Crystal record: Al2S2Se (P-3m1)

This crystal was built from Sc2S2Se (P-3m1; itself a randomly generated crystal) by replacing Sc by Al.

How was it computed?
The geometry is from PBE+D3(BJ) (our DFT code, 420 eV cutoff) under symmetry constraints. Single-point runs followed with the hybrid HSE03 (our DFT code), r2SCAN+rVV10 (VASP) and RPBE (VASP).

Computing times, on virtual CPUs of a shared Intel Xeon (Granite Rapids) server
Method | k-points | One run
PBE+D3(BJ) (our DFT code) | 8×8×3 | 12 s on 1 CPU
RPBE (VASP) | 8×8×3 | not given
r2SCAN+rVV10 (VASP) | 8×8×3 | not given
HSE03 (our DFT code) | 5×5×2 | 75 s on 1 CPU
One run is the wall time to compute the 5-atom cell from scratch, at fixed geometry with those k-points, plus any analysis of its bands, orbitals and charges, which differs between methods.

A machine-learned potential finds that this structure, once disturbed, distorts and gains at least 184 meV per atom. The HSE03 k-mesh misses a band edge, which was reached by a step of 0.24 eV along the PBE+D3(BJ) bands. The formation energy's elemental references include the S8 molecule.

Where are the atoms?
The crystal is trigonal (P-3m1). Its primitive cell in POSCAR format:
Al2S2Se
1.0
3.6465 0 0
-1.8232 3.1579 0
0 0 9.5494
S Al Se
2 2 1
Direct
0.6667 0.3333 0.1637
0.3333 0.6667 0.8363
0 0 0.7336
0 0 0.2664
0 0 0.5

Al has 3 S at 2.32 and 1 Se at 2.23 Å.

What is known of its stability?
At 0 K, PBE+D3(BJ) finds it unstable, with imaginary vibration at the zone centre (down to 112i cm⁻¹).

What does the calculation predict?
Property | Method and value
Band gap (eV) | PBE+D3(BJ) gives 0.47, HSE03 gives 1.12, r2SCAN+rVV10 gives 0.83, RPBE gives 0.62
Formation energy (eV/atom) | PBE+D3(BJ) gives −0.834
Volume per atom (Å³) | PBE+D3(BJ) gives 21.99
Bulk modulus (GPa) | PBE+D3(BJ) gives 37
Harmonic-mean electron mass (m_e) | PBE+D3(BJ) gives 0.243
Harmonic-mean hole mass (m_e) | PBE+D3(BJ) gives 0.63, RPBE gives 0.66

In PBE+D3(BJ) the gap is direct; the valence edge is mainly Se p; the conduction edge is mainly Al s and S s.